Relaxed structures from a DFT study of these cases:
- an O vacancy with added 2 F near the interface of amorphous HfO2 on amorphous InGa3Zn2O8
- an O vacancy near the interface of amorphous HfO2 on amorphous InGa3Zn2O8

They can include metastable forms and reference structures, such as a clean host or a free molecule. Learned potentials proposed many of the starting structures, and made any amorphous part.

A periodic cell (F2Ga30Hf40In10O159Zn20), relaxed in r2SCAN:
261
Lattice="11 0 0 0 11 0 0 0 25.96" pbc="T T T"
Ga 0.85 4.833 0.178
O 0.585 1.292 0.338
Ga 1.8 9.305 0.553
O 4.306 10.983 0.631
O 4.505 5.727 0.743
O 0.551 7.979 0.759
O 3.464 8.447 0.885
Zn 4.767 1.879 0.986
O 10.249 5.808 0.96
In 9.694 2.432 1.063
O 7.643 9.959 1.311
Zn 7.255 0.85 1.685
O 1.812 5.466 1.679
O 7.153 5.8 1.714
Zn 7.051 7.945 1.781
In 9.725 9.826 1.789
O 0.96 10.324 1.906
Ga 1.37 1.237 2.075
O 3.125 1.983 2.143
O 6.279 2.607 2.115
Zn 5.682 4.535 2.127
Ga 4.479 9.752 2.055
O 0.579 3.004 2.316
Ga 0.513 6.756 2.251
O 8.999 7.757 2.297
O 9.286 0.886 2.459
Ga 8.877 5.676 2.52
In 3.473 6.72 2.48
Zn 2.549 3.794 2.619
O 9.029 3.759 2.686
O 5.213 8.062 2.861
O 5.728 0.051 2.971
O 1.743 7.867 3.042
O 4.146 4.79 3.349
O 3.255 10.2 3.354
Zn 7.576 2.862 3.645
O 10.61 5.821 3.591
Zn 4.023 0.967 3.679
Ga 1.472 9.642 3.701
Ga 10.947 4.008 3.754
O 10.207 9.651 3.898
O 1.121 0.774 4.026
O 8.13 6.122 4.263
Ga 6.777 10.75 4.427
In 10.04 0.729 4.516
In 9.063 7.977 4.509
O 1.815 3.964 4.62
O 7.129 8.982 4.65
Ga 5.487 8.01 4.707
O 7.998 1.12 4.907
O 3.28 6.698 4.851
O 6.487 3.698 4.957
O 10.317 2.897 5.083
Ga 3.38 4.91 5.144
O 3.777 1.939 5.251
Ga 7.141 5.277 5.517
O 1.339 9.047 5.451
In 1.796 1.963 5.645
O 5.871 6.589 5.782
O 4.245 8.924 5.829
O 5.933 0.337 5.948
Ga 2.625 7.931 6.004
Zn 5.118 2.919 6.149
O 10.442 0.223 6.548
O 9.623 7.933 6.514
Zn 10.961 9.349 6.732
Ga 7.481 1.168 6.797
Ga 10.333 3.453 6.84
O 4.005 4.465 6.839
Ga 4.896 10.235 6.917
F 2.249 10.963 7.028
O 8.045 5.075 7.122
O 10.592 5.186 7.308
O 0.915 2.626 7.372
Zn 5.792 7.332 7.509
O 9.037 2.34 7.605
O 6.334 2.41 7.558
Ga 9.181 6.537 7.636
O 2.056 7.462 7.701
O 5.987 9.204 7.873
F 4.27 0.448 8.115
O 8.115 10.882 8.052
Ga 9.851 0.629 8.251
Zn 0.957 5.927 8.346
O 7.617 7.315 8.484
In 7.676 3.677 8.683
O 0.379 9.851 8.69
Ga 4.179 4.744 8.769
Ga 7.575 9.216 8.832
Ga 2.186 10.426 8.794
O 4.568 6.685 8.893
Zn 1.76 2.68 9.018
Zn 5.402 1.794 9.2
O 3.735 2.96 9.199
O 10.31 6.898 9.262
Ga 2.902 7.466 9.409
O 3.497 9.285 9.44
O 5.985 4.643 9.57
O 2.403 5.502 9.619
O 1.98 0.812 9.936
Ga 10.79 8.691 10.039
O 9.902 1.042 10.071
O 7.149 2.133 10.109
In 6.372 6.628 10.232
O 9 9.282 10.155
O 8.865 4.229 10.44
O 6.429 8.924 10.448
O 1.453 7.904 10.617
O 4.912 0.692 10.729
Ga 9.57 5.933 10.719
Ga 4.814 9.88 10.724
O 1.134 3.166 10.764
Ga 8.267 0.97 10.99
Zn 0.507 0.463 11.116
In 3.35 1.988 11.207
O 8.163 6.882 11.312
Ga 1.865 4.825 11.412
Zn 7.273 3.529 11.585
O 3.543 4.017 11.739
O 0.003 5.351 11.701
Ga 7.952 8.847 11.702
O 5.101 6.704 11.878
O 0.136 9.628 11.861
In 10.294 3.154 12.014
O 7.69 10.717 12.202
O 4.438 9.322 12.393
O 8.374 2.123 12.498
Ga 4.736 5.082 12.534
Ga 1.182 8.068 12.506
O 0.024 1.302 12.813
O 2.131 6.346 12.838
O 2.859 0.954 12.93
O 6.25 4.161 12.987
Zn 5.694 8.067 13.21
O 1.287 3.74 13.348
O 10.608 7.441 13.403
O 7.578 8.335 13.413
Zn 10.401 10.433 13.458
Zn 3.455 10.228 13.672
O 9.708 4.221 13.796
Hf 0.254 5.544 13.87
Hf 7.434 0.819 14.082
Hf 1.59 1.963 14.097
O 2.114 8.637 14.092
O 4.304 5.264 14.381
Zn 8.936 7.51 14.517
O 5.748 2.037 14.691
Hf 3.181 6.935 14.726
O 8.945 10.693 14.723
Hf 5.733 4.027 15.046
O 4.916 7.97 14.979
O 0.544 10.796 15.054
O 8.49 2.151 15.331
O 6.134 10.629 15.27
O 1.663 5.679 15.371
O 3.062 2.476 15.49
O 7.317 5.082 15.594
O 10.072 5.974 15.609
O 3.309 10.6 15.554
O 0.435 2.188 15.758
Hf 9.126 4.116 15.792
Hf 9.958 0.86 16.104
Hf 4.616 1.012 16.105
O 7.96 7.907 16.147
Hf 1.56 9.466 16.166
Hf 6.173 8.874 16.429
O 2.701 7.679 16.615
O 10.997 8.118 16.707
O 5.405 3.932 17.029
O 10.952 4.122 17.04
Hf 1.838 3.002 17.147
Hf 0.682 6.213 17.08
O 5.479 7.18 17.542
O 10.13 10.388 17.496
O 5.945 1.199 17.615
O 8.434 4.268 17.707
Hf 9.138 8.499 17.739
Hf 6.843 5.624 17.803
O 9.515 1.829 17.885
O 3.494 1.877 17.887
O 7.5 9.707 17.904
O 2.153 10.1 17.904
O 2.18 4.834 18.013
O 4.954 9.698 17.951
Hf 3.685 8.078 18.44
O 1.042 1.8 18.561
O 8.236 6.847 18.669
Hf 5.272 2.837 18.803
Hf 10.049 3.643 18.885
O 10.745 5.765 18.898
O 1.65 7.514 18.989
Hf 6.396 10.929 19.223
Hf 10.055 0.412 19.257
Hf 2.66 0.51 19.316
O 6.063 4.766 19.418
O 10.13 8.441 19.544
O 3.833 6.455 19.679
O 6.911 2.087 19.792
Hf 1.773 5.623 19.922
O 4.616 0.927 19.992
O 3.242 9.411 20.101
O 8.349 10.801 20.127
O 8.839 4.52 20.245
O 0.765 10.79 20.172
O 0.713 3.907 20.321
O 4.172 3.436 20.427
Hf 9.457 6.493 20.434
O 9.837 2.083 20.464
Hf 0.965 8.773 20.515
O 6.132 9.738 20.944
O 2.345 1.611 21.131
Hf 4.732 5.311 21.176
Hf 7.616 3.242 21.276
O 0.401 6.788 21.264
O 8.043 7.673 21.305
Hf 0.539 2.299 21.527
O 2.648 5.583 21.747
Hf 8.099 9.613 21.805
Hf 4.359 9.033 21.862
O 10.261 9.477 21.924
Hf 4.196 1.996 21.993
O 6.63 4.881 21.977
O 5.291 7.165 22.017
O 2.267 8.431 22.164
O 9.133 5.699 22.447
O 6.214 2.125 22.488
O 4.199 10.949 22.512
O 4.226 3.955 22.898
Hf 7.232 6.652 22.932
O 8.676 2.814 22.951
O 0.445 3.473 23.129
Hf 1.611 6.75 23.075
O 0.42 0.919 23.216
O 7.22 8.672 23.497
O 8.66 10.744 23.49
Hf 10.649 10.141 23.74
Hf 9.617 4.388 23.89
O 0.27 8.178 23.942
O 3.146 1.699 24.017
O 4.286 8.906 24.008
Hf 7.086 2.175 24.39
O 3.087 6.343 24.404
O 0.295 5.775 24.516
O 5.779 5.925 24.458
Hf 3.896 10.841 24.549
Hf 1.245 2.172 24.648
O 6.059 0.291 24.652
O 8.472 6.47 24.717
Hf 4.125 4.46 24.78
O 1.911 10.249 24.952
O 8.027 3.871 25.116
Hf 7.472 9.943 25.139
Hf 4.625 7.432 25.348
O 5.406 2.981 25.396
Hf 10.157 7.337 25.39
O 10.655 3.483 25.523
O 2.313 3.804 25.474
O 9.577 9.389 25.517
Zn 7.158 5.434 25.812
O 8.2 1.239 25.859
O 6.297 8.341 25.953

A periodic cell (F2Ga30Hf40In10O159Zn20), relaxed in r2SCAN:
261
Lattice="11 0 0 0 11 0 0 0 25.96" pbc="T T T"
O 6.275 8.425 0.025
Ga 0.884 4.86 0.173
O 0.63 1.329 0.365
Ga 1.837 9.39 0.574
O 4.336 0.002 0.65
O 4.546 5.754 0.725
Zn 4.847 1.905 0.942
O 10.319 5.876 0.938
O 0.435 8.197 0.875
O 3.472 8.479 0.897
In 9.787 2.443 1.088
O 7.779 9.965 1.285
O 1.86 5.55 1.644
Zn 7.36 0.854 1.688
O 7.203 5.841 1.709
Zn 7.109 7.994 1.771
In 9.85 9.816 1.807
O 1.142 10.423 1.982
Ga 1.459 1.316 2.1
O 3.197 2.06 2.062
O 6.315 2.64 2.132
Zn 5.726 4.566 2.075
Ga 4.539 9.78 2.07
O 0.662 3.078 2.323
Ga 0.568 6.826 2.252
O 9.019 7.769 2.347
O 9.397 0.887 2.486
Ga 8.922 5.707 2.527
In 3.518 6.776 2.474
O 9.083 3.796 2.635
Zn 2.639 3.857 2.631
O 5.866 0.046 2.91
O 5.26 8.091 2.865
O 1.815 7.922 3.056
O 4.219 4.912 3.33
O 3.441 10.241 3.499
Zn 4.211 1.071 3.581
Zn 7.668 2.871 3.613
O 10.66 5.879 3.568
Ga 0.019 4.069 3.776
Ga 1.617 9.693 3.752
O 10.355 9.65 3.926
O 1.256 0.872 4.086
O 8.234 6.082 4.317
Ga 6.824 10.665 4.415
In 9.158 7.964 4.511
In 10.161 0.746 4.567
O 1.833 4.114 4.611
Ga 5.557 7.941 4.703
O 7.193 8.905 4.663
O 3.935 2.459 4.795
O 8.069 0.983 4.92
O 3.321 6.77 4.919
O 10.288 2.936 5.035
O 6.756 3.563 5.105
Ga 3.487 4.961 5.132
O 1.55 9.165 5.53
In 2.068 2.131 5.589
Ga 7.243 5.227 5.552
O 5.851 6.418 5.658
O 5.869 0.255 5.868
Zn 5.188 2.904 6.135
Ga 2.732 7.956 6.161
O 4.581 8.702 6.204
O 9.721 7.914 6.502
O 10.637 0.244 6.601
Ga 7.44 1.105 6.729
Zn 0.05 9.332 6.729
Ga 10.386 3.398 6.812
O 4.036 4.424 6.845
F 3.578 1.048 6.98
Ga 4.655 10.441 6.979
O 1.042 2.698 7.276
O 10.474 5.145 7.288
O 7.867 5.212 7.313
Zn 5.581 7.222 7.369
O 6.3 2.292 7.573
O 9.053 2.318 7.577
Ga 9.062 6.626 7.634
F 2.86 9.914 7.564
O 2.027 7.365 7.773
O 8.171 10.781 7.855
Ga 9.834 0.59 8.225
O 7.306 7.657 8.222
Zn 0.883 5.851 8.277
O 5.596 10.366 8.541
In 7.647 3.575 8.68
O 0.299 9.727 8.735
Ga 4.186 4.597 8.776
O 4.513 6.598 8.854
Ga 7.298 9.427 8.851
Zn 1.785 2.523 8.968
Zn 5.402 1.437 9.141
O 3.753 2.82 9.199
O 10.107 6.852 9.23
Ga 2.064 10.036 9.217
Ga 2.82 7.266 9.523
O 5.974 4.582 9.622
O 2.332 5.391 9.628
O 1.947 0.681 9.925
O 9.856 0.985 10.049
Ga 10.577 8.617 10.05
O 3.378 9.012 9.972
O 7.115 1.988 10.07
O 8.844 9.313 10.143
In 6.271 6.629 10.167
O 8.81 4.11 10.453
O 6.358 8.833 10.488
O 1.206 7.756 10.604
O 1.123 3.029 10.735
Ga 9.491 5.82 10.698
O 4.809 0.673 10.808
Ga 4.828 9.858 10.836
Ga 8.246 0.885 11.015
Zn 0.452 0.472 11.135
In 3.281 1.962 11.22
O 8.083 6.825 11.186
Ga 1.796 4.702 11.421
Zn 7.109 3.414 11.511
O 3.512 3.985 11.726
O 10.933 5.247 11.676
Ga 7.888 8.776 11.704
O 5.019 6.699 11.864
O 0.055 9.602 11.861
In 10.185 3.113 12.011
O 7.651 10.644 12.233
O 8.261 2.076 12.499
Ga 4.687 5.068 12.527
Ga 1.086 8.014 12.491
O 4.68 9.462 12.591
O 10.897 1.279 12.816
O 2.076 6.299 12.828
O 2.707 0.869 12.903
O 6.213 4.149 12.958
O 1.257 3.688 13.304
Zn 5.697 7.979 13.262
O 10.55 7.36 13.389
O 7.595 8.193 13.405
Zn 10.327 10.394 13.461
Zn 3.401 10.201 13.681
O 9.679 4.171 13.818
Hf 0.232 5.485 13.866
Hf 7.362 0.779 14.084
Hf 1.491 1.901 14.096
O 2.072 8.609 14.053
O 4.288 5.235 14.385
Zn 8.9 7.383 14.562
O 5.672 2.016 14.69
Hf 3.143 6.906 14.714
O 8.891 10.66 14.734
Hf 5.756 4.014 15.023
O 4.891 7.902 15.019
O 0.525 10.833 15.047
O 8.401 2.117 15.338
O 6.091 10.608 15.292
O 1.645 5.635 15.37
O 2.951 2.384 15.492
O 7.349 5.046 15.585
O 10.068 5.923 15.619
O 3.268 10.552 15.575
O 0.286 2.258 15.718
Hf 9.149 4.038 15.823
Hf 9.898 0.847 16.093
Hf 4.575 0.975 16.117
O 7.922 7.843 16.184
Hf 1.524 9.468 16.172
Hf 6.148 8.857 16.437
O 2.653 7.664 16.604
O 10.961 8.098 16.694
O 5.398 3.955 17.009
Hf 1.798 2.992 17.139
O 10.957 4.127 17.089
Hf 0.68 6.207 17.083
O 10.134 10.381 17.482
O 5.937 1.22 17.599
O 5.463 7.195 17.58
O 8.437 4.279 17.73
Hf 9.122 8.494 17.743
Hf 6.856 5.641 17.782
O 9.497 1.839 17.871
O 3.483 1.887 17.889
O 4.925 9.728 17.921
O 7.49 9.713 17.885
O 2.119 10.073 17.919
O 2.187 4.819 18.014
Hf 3.669 8.087 18.43
O 1.025 1.759 18.532
O 8.239 6.851 18.694
Hf 5.271 2.859 18.78
Hf 10.045 3.655 18.914
O 10.753 5.773 18.918
O 1.648 7.514 18.99
Hf 10.08 0.424 19.232
Hf 6.408 10.957 19.203
Hf 2.679 0.5 19.314
O 6.08 4.781 19.403
O 10.136 8.452 19.539
O 3.828 6.464 19.673
O 6.916 2.11 19.776
Hf 1.783 5.621 19.92
O 4.632 0.94 19.981
O 3.258 9.431 20.089
O 8.366 10.817 20.102
O 0.772 10.808 20.198
O 0.736 3.892 20.317
O 8.867 4.543 20.292
O 9.86 2.084 20.446
O 4.195 3.452 20.425
Hf 9.467 6.519 20.453
Hf 0.971 8.782 20.508
O 6.14 9.758 20.91
O 2.376 1.61 21.117
Hf 4.75 5.336 21.164
Hf 7.603 3.265 21.269
O 0.413 6.801 21.275
O 8.051 7.7 21.313
Hf 0.564 2.272 21.514
O 2.664 5.591 21.744
Hf 8.097 9.646 21.789
Hf 4.38 9.058 21.857
O 10.265 9.458 21.928
Hf 4.222 2.02 21.989
O 6.649 4.919 21.97
O 5.295 7.191 22.006
O 2.293 8.45 22.14
O 6.237 2.152 22.494
O 9.144 5.755 22.508
O 4.25 10.976 22.517
O 8.721 2.808 22.907
O 4.258 3.984 22.893
Hf 7.238 6.695 22.949
O 0.503 3.465 23.11
Hf 1.649 6.776 23.069
O 0.448 0.933 23.224
O 7.159 8.739 23.462
O 8.666 10.784 23.461
Hf 10.664 10.157 23.722
Hf 9.698 4.361 23.828
O 3.194 1.727 24.013
O 0.375 8.226 23.981
O 4.285 8.933 24.007
Hf 7.141 2.221 24.385
O 3.113 6.367 24.406
O 0.315 5.802 24.492
O 5.807 5.982 24.456
Hf 3.951 10.871 24.555
O 6.111 0.34 24.692
Hf 1.294 2.175 24.657
Hf 4.158 4.494 24.775
O 8.442 6.714 24.766
O 8.051 3.987 24.998
O 1.961 10.325 24.973
Hf 7.513 9.95 25.121
O 5.466 3.033 25.387
Hf 10.202 7.374 25.38
Hf 4.641 7.468 25.352
O 9.607 9.44 25.45
O 10.689 3.511 25.512
O 2.343 3.833 25.456
Zn 7.226 5.517 25.798
O 8.256 1.349 25.884

A periodic cell (F2Ga30Hf40In10O159Zn20, charge +2), relaxed in r2SCAN:
261
Lattice="11 0 0 0 11 0 0 0 25.96" pbc="T T T"
Ga 0.845 4.83 0.183
O 0.553 1.285 0.335
Ga 1.798 9.297 0.548
O 4.317 10.991 0.63
O 4.506 5.721 0.734
O 0.546 7.97 0.751
O 3.47 8.448 0.875
Zn 4.744 1.891 0.996
O 10.237 5.806 0.969
In 9.661 2.434 1.058
O 7.607 9.957 1.318
Zn 7.216 0.837 1.705
O 1.815 5.474 1.675
O 7.151 5.808 1.694
Zn 7.051 7.941 1.766
In 9.722 9.837 1.782
O 0.952 10.322 1.892
Ga 1.353 1.245 2.063
O 6.286 2.611 2.114
Zn 5.677 4.543 2.106
Ga 4.477 9.758 2.052
O 3.114 1.991 2.161
Ga 0.514 6.752 2.245
O 0.564 3.021 2.301
O 8.971 7.771 2.283
O 9.244 0.888 2.466
Ga 8.861 5.689 2.515
In 3.482 6.729 2.48
Zn 2.55 3.816 2.609
O 9.024 3.766 2.719
O 5.233 8.069 2.837
O 5.726 0.068 2.989
O 1.743 7.884 3.012
O 4.17 4.799 3.348
O 3.246 10.2 3.343
O 10.588 5.851 3.592
Zn 3.992 0.959 3.707
Zn 7.554 2.855 3.663
Ga 10.892 4.025 3.716
Ga 1.458 9.656 3.689
O 10.205 9.648 3.883
O 1.097 0.781 3.997
O 8.098 6.128 4.256
In 10.023 0.705 4.535
In 9.079 7.967 4.51
Ga 6.747 10.745 4.47
O 1.828 4.034 4.574
O 7.156 8.986 4.647
Ga 5.534 8.002 4.682
O 3.241 6.718 4.818
O 7.987 1.108 4.941
O 6.48 3.666 5.003
O 10.392 2.887 5.089
Ga 3.405 4.952 5.142
O 3.715 1.863 5.321
O 1.325 9.028 5.422
In 1.717 2.106 5.534
Ga 7.125 5.269 5.523
O 5.843 6.569 5.773
O 4.305 8.901 5.777
O 5.88 0.344 5.972
Ga 2.664 7.978 6
Zn 5.071 2.884 6.162
O 9.637 7.943 6.512
O 10.539 0.233 6.562
Zn 10.994 9.334 6.75
Ga 7.424 1.169 6.811
O 3.993 4.456 6.837
Ga 10.345 3.467 6.853
Ga 4.759 10.272 6.934
O 8.056 5.087 7.117
F 2.684 10.412 7.13
O 10.606 5.202 7.289
O 0.934 2.624 7.365
Zn 5.759 7.394 7.474
O 6.314 2.442 7.59
O 9.037 2.354 7.59
Ga 9.18 6.553 7.629
O 2.119 7.483 7.711
O 5.909 9.257 7.896
O 8.124 10.886 8.012
F 4.373 0.526 8.233
Ga 9.849 0.659 8.221
Zn 0.984 5.961 8.299
O 7.597 7.347 8.446
In 7.696 3.698 8.675
O 0.431 9.81 8.693
Ga 4.204 4.743 8.765
Ga 7.546 9.239 8.793
O 4.598 6.668 8.888
Ga 2.228 10.302 8.921
Zn 1.806 2.65 8.993
O 3.767 2.967 9.231
Zn 5.437 1.826 9.266
O 10.306 6.883 9.252
Ga 2.935 7.434 9.443
O 6.015 4.634 9.61
O 2.417 5.498 9.604
O 3.545 9.234 9.634
O 2.005 0.787 9.921
O 9.922 1.041 10.044
Ga 10.784 8.668 10.024
O 7.178 2.106 10.098
O 9.008 9.29 10.109
In 6.383 6.648 10.21
O 8.877 4.211 10.44
O 6.466 8.937 10.451
O 1.44 7.873 10.618
Ga 9.588 5.915 10.713
O 4.941 0.746 10.82
O 1.197 3.138 10.761
Ga 4.895 9.916 10.777
Ga 8.31 0.951 10.992
Zn 0.515 0.44 11.095
In 3.312 2.011 11.241
O 8.182 6.883 11.294
Ga 1.883 4.831 11.383
Zn 7.278 3.534 11.575
O 3.556 4.043 11.749
O 0.019 5.315 11.688
Ga 8.004 8.842 11.668
O 5.118 6.752 11.885
O 0.117 9.61 11.855
In 10.316 3.146 12.012
O 7.747 10.697 12.207
O 8.364 2.124 12.484
Ga 4.753 5.114 12.532
Ga 1.17 8.056 12.501
O 4.652 9.452 12.505
O 0.001 1.282 12.782
O 2.132 6.332 12.838
O 2.824 0.908 12.924
O 6.264 4.186 12.976
Zn 5.765 8.054 13.237
O 1.272 3.689 13.357
O 10.61 7.406 13.395
O 7.648 8.328 13.402
Zn 10.378 10.433 13.447
Zn 3.46 10.226 13.689
O 9.705 4.213 13.793
Hf 0.275 5.508 13.867
Hf 7.419 0.814 14.084
Hf 1.556 1.904 14.116
O 2.139 8.643 14.057
O 4.319 5.272 14.38
Zn 8.981 7.483 14.551
O 5.731 2.037 14.68
Hf 3.183 6.931 14.724
O 8.938 10.689 14.728
Hf 5.749 4.03 15.036
O 4.937 7.958 14.973
O 0.556 10.824 15.037
O 8.464 2.147 15.326
O 6.134 10.63 15.276
O 1.672 5.672 15.373
O 3.027 2.442 15.49
O 7.329 5.086 15.592
O 10.076 5.972 15.6
O 3.313 10.586 15.57
O 0.388 2.207 15.76
Hf 9.13 4.103 15.79
Hf 9.938 0.86 16.109
Hf 4.606 1.021 16.107
O 7.96 7.913 16.136
Hf 1.553 9.477 16.17
Hf 6.17 8.884 16.438
O 2.696 7.693 16.602
O 10.989 8.12 16.69
O 5.406 3.928 17.017
O 10.948 4.136 17.041
Hf 1.823 3.005 17.144
Hf 0.686 6.219 17.08
O 5.468 7.184 17.539
O 10.14 10.391 17.497
O 5.934 1.2 17.618
O 8.43 4.271 17.705
Hf 9.141 8.504 17.74
Hf 6.839 5.627 17.796
O 9.497 1.833 17.885
O 3.483 1.887 17.89
O 7.5 9.71 17.904
O 2.146 10.099 17.907
O 2.176 4.835 18.014
O 4.953 9.7 17.958
Hf 3.675 8.084 18.437
O 1.024 1.807 18.558
O 8.231 6.854 18.661
Hf 5.262 2.843 18.8
Hf 10.042 3.646 18.884
O 10.741 5.769 18.894
O 1.645 7.51 18.981
Hf 6.39 10.937 19.231
Hf 10.053 0.421 19.257
Hf 2.648 0.518 19.318
O 6.048 4.775 19.409
O 10.131 8.444 19.542
O 3.83 6.46 19.679
O 6.898 2.085 19.798
Hf 1.766 5.618 19.919
O 4.605 0.926 19.996
O 3.231 9.407 20.102
O 8.347 10.802 20.124
O 8.818 4.527 20.233
O 0.76 10.794 20.171
O 0.696 3.914 20.326
O 4.164 3.439 20.423
Hf 9.459 6.496 20.426
O 9.818 2.091 20.472
Hf 0.967 8.777 20.516
O 6.131 9.742 20.952
O 2.33 1.623 21.128
Hf 4.734 5.308 21.173
Hf 7.621 3.231 21.281
O 0.402 6.79 21.262
O 8.046 7.674 21.301
Hf 0.524 2.306 21.536
O 2.654 5.59 21.745
Hf 8.104 9.615 21.8
Hf 4.354 9.034 21.861
O 10.264 9.479 21.925
Hf 4.18 1.994 21.988
O 6.629 4.873 21.971
O 5.295 7.164 22.016
O 2.261 8.432 22.172
O 9.134 5.679 22.424
O 6.2 2.134 22.493
O 4.18 10.949 22.508
O 4.218 3.96 22.894
Hf 7.228 6.644 22.915
O 8.655 2.82 22.976
O 0.433 3.477 23.138
Hf 1.601 6.752 23.077
O 0.414 0.92 23.217
O 7.243 8.66 23.504
O 8.659 10.749 23.491
Hf 10.649 10.142 23.742
Hf 9.603 4.39 23.914
O 0.256 8.174 23.946
O 3.137 1.703 24.017
O 4.296 8.909 24.007
Hf 7.062 2.166 24.393
O 3.088 6.346 24.405
O 0.292 5.775 24.526
O 5.783 5.923 24.453
Hf 3.886 10.845 24.545
O 6.047 0.288 24.628
Hf 1.233 2.171 24.649
O 8.489 6.401 24.692
Hf 4.109 4.459 24.781
O 1.904 10.248 24.95
Hf 7.467 9.951 25.123
O 8.044 3.821 25.184
Hf 4.624 7.431 25.337
O 5.395 2.983 25.4
Hf 10.145 7.334 25.392
O 10.651 3.481 25.53
O 2.307 3.799 25.482
O 9.562 9.387 25.528
Zn 7.144 5.404 25.797
O 8.158 1.192 25.881
O 6.318 8.334 25.945
